Relaxed structures from a DFT study of the 180° domain wall on (21-30) in wurtzite Al0.833Ga0.167N

They can include metastable forms and reference structures, such as a clean host or a free molecule. Learned potentials proposed many of the starting structures, and made any amorphous part.

The alloy with the wall at one place (Al90Ga18N108), relaxed in r2SCAN+rVV10:
216
Lattice="10.0239 0 0 0 8.241 0 0.018 2.9423 27.6067" pbc="T T T"
N 2.679 0.241 0.376
Al 4.592 0.258 0.362
N 7.71 0.265 0.416
Al 9.616 0.258 0.388
Al 2.102 1.974 0.729
N 5.179 1.987 0.713
Al 7.098 1.988 0.724
N 0.192 1.969 0.763
N 2.676 5.549 1.408
Al 4.605 5.546 1.404
N 7.623 5.545 1.405
Ga 9.614 5.555 1.439
N 0.2 7.346 1.732
Al 2.081 7.299 1.702
N 5.203 7.298 1.662
Al 7.086 7.306 1.705
N 2.695 2.596 2.401
Al 4.587 2.601 2.381
N 7.7 2.61 2.391
Al 9.595 2.592 2.409
Al 2.097 4.357 2.734
N 5.183 4.356 2.735
Al 7.08 4.356 2.735
N 0.206 4.325 2.777
N 2.621 7.898 3.415
Ga 4.57 7.908 3.401
N 7.71 7.925 3.383
Al 9.608 7.907 3.428
N 0.173 1.427 3.771
Al 2.072 1.428 3.755
Al 7.107 1.432 3.754
N 5.209 1.465 3.752
N 2.677 4.947 4.439
Al 4.575 4.926 4.431
N 7.716 4.898 4.427
Al 9.609 4.937 4.452
N 0.159 6.709 4.776
Al 2.063 6.707 4.768
N 5.167 6.671 4.755
Ga 7.11 6.711 4.774
N 2.685 2.008 5.445
Al 4.589 2.02 5.44
N 7.704 2.009 5.453
Al 9.601 2.013 5.46
N 0.185 3.77 5.808
Al 2.086 3.77 5.796
N 5.189 3.775 5.795
Al 7.097 3.765 5.799
N 2.616 7.306 6.473
Ga 4.571 7.301 6.479
N 7.716 7.315 6.519
Al 9.612 7.303 6.483
N 0.165 0.834 6.813
Al 2.061 0.838 6.791
Al 7.115 0.837 6.811
N 5.225 0.856 6.765
N 2.686 4.362 7.488
Al 4.591 4.361 7.489
N 7.702 4.36 7.488
Al 9.603 4.36 7.496
N 0.175 6.122 7.841
Al 2.073 6.116 7.831
Al 7.106 6.12 7.841
N 5.209 6.098 7.859
N 2.645 1.448 8.466
Ga 4.593 1.428 8.503
N 7.691 1.429 8.511
Al 9.59 1.427 8.506
Al 2.075 3.198 8.847
N 0.174 3.187 8.855
N 5.209 3.232 8.862
Al 7.106 3.193 8.852
N 2.699 6.672 9.521
Al 4.599 6.695 9.537
N 7.696 6.705 9.538
Al 9.59 6.702 9.534
N 5.223 8.435 9.852
N 0.105 8.477 9.867
Ga 2.055 8.474 9.851
Al 7.117 8.477 9.864
N 2.682 3.767 10.547
N 7.707 3.78 10.545
Al 4.59 3.788 10.551
Al 9.604 3.776 10.551
N 0.183 5.539 10.893
Al 2.084 5.527 10.886
N 5.193 5.541 10.904
Al 7.094 5.535 10.89
N 2.662 9.107 11.568
Ga 4.602 9.069 11.571
N 7.682 9.072 11.57
Al 9.578 9.075 11.568
N 0.164 2.592 11.905
Al 2.059 2.605 11.9
N 5.225 2.63 11.886
Al 7.113 2.602 11.896
N 2.705 6.084 12.582
Al 4.599 6.123 12.603
N 7.697 6.126 12.583
Al 9.587 6.118 12.589
N 0.122 7.886 12.922
Ga 2.064 7.88 12.935
Al 7.099 7.884 12.926
N 5.211 7.864 12.968
N 2.625 3.179 13.607
Ga 4.571 3.197 13.627
N 7.723 3.214 13.578
Al 9.609 3.189 13.614
N 0.159 4.944 13.92
Al 2.075 4.933 13.914
Al 7.117 4.95 13.922
N 5.201 4.979 13.946
N 2.703 8.528 14.623
Al 4.611 8.498 14.625
N 7.7 8.457 14.598
Al 9.603 8.508 14.605
Ga 7.124 1.996 14.945
N 0.166 2 14.953
Al 2.085 1.996 14.958
N 5.147 1.987 14.999
Al 0.258 5.538 15.709
N 2.171 5.489 15.708
Al 5.306 5.547 15.732
N 7.223 5.53 15.717
N 9.705 7.271 16.016
Ga 2.78 7.255 16.073
N 4.763 7.287 16.057
Al 7.787 7.269 16.051
Al 0.265 2.608 16.739
N 2.189 2.595 16.746
Al 5.281 2.611 16.763
N 7.195 2.622 16.779
Al 2.791 4.341 17.047
Al 7.809 4.356 17.049
N 4.68 4.364 17.054
N 9.7 4.358 17.051
Ga 0.292 7.902 17.725
Al 5.299 7.904 17.737
N 7.19 7.929 17.704
N 2.23 7.908 17.792
Al 2.799 9.673 18.082
N 4.691 9.661 18.088
Al 7.794 9.67 18.079
N 9.684 9.699 18.082
Al 0.298 4.928 18.748
N 7.178 4.905 18.744
N 2.2 4.946 18.752
Al 5.285 4.944 18.756
Al 2.814 6.701 19.111
N 4.714 6.714 19.096
Ga 7.787 6.71 19.1
N 9.726 6.667 19.085
N 2.187 10.247 19.782
Al 5.295 10.25 19.781
N 7.192 10.245 19.776
Al 0.285 10.259 19.772
Al 2.785 3.771 20.117
N 4.687 3.77 20.113
Al 7.798 3.763 20.108
N 9.708 3.775 20.113
Ga 0.302 7.299 20.803
N 2.255 7.303 20.807
Al 5.284 7.303 20.803
N 7.18 7.318 20.841
Al 2.812 9.075 21.13
N 4.705 9.073 21.132
Al 7.78 9.078 21.132
N 9.675 9.095 21.101
Al 0.28 4.361 21.811
N 2.184 4.361 21.813
Al 5.294 4.359 21.806
N 7.196 4.361 21.795
Al 2.799 6.116 22.165
N 4.694 6.117 22.155
Al 7.791 6.116 22.155
N 9.69 6.102 22.187
Ga 0.3 9.666 22.834
N 2.253 9.659 22.834
Al 5.282 9.662 22.836
N 7.183 9.692 22.811
Al 2.8 3.192 23.167
N 4.695 3.19 23.163
Al 7.792 3.198 23.156
N 9.69 3.222 23.182
Al 5.285 6.707 23.85
N 7.176 6.667 23.843
Al 0.295 6.699 23.856
N 2.197 6.705 23.858
Al 2.802 8.468 24.193
N 4.7 8.472 24.19
Ga 7.801 8.468 24.185
N 9.751 8.451 24.227
N 7.173 3.799 24.833
Al 0.296 3.77 24.873
N 2.192 3.776 24.864
Al 5.283 3.771 24.864
Al 2.803 5.53 25.218
N 4.692 5.53 25.208
Al 7.793 5.533 25.213
N 9.685 5.512 25.176
N 7.152 9.043 25.922
Al 0.315 9.083 25.905
N 2.203 9.061 25.895
Al 5.276 9.072 25.897
Al 2.777 10.825 26.195
N 4.697 10.827 26.187
Ga 7.781 10.827 26.189
N 9.781 10.834 26.216
N 2.254 6.132 26.902
Al 5.286 6.149 26.881
N 7.208 6.137 26.885
Ga 0.266 6.15 26.885
Al 2.798 7.875 27.232
N 4.706 7.882 27.229
Al 7.776 7.872 27.237
N 9.683 7.921 27.202
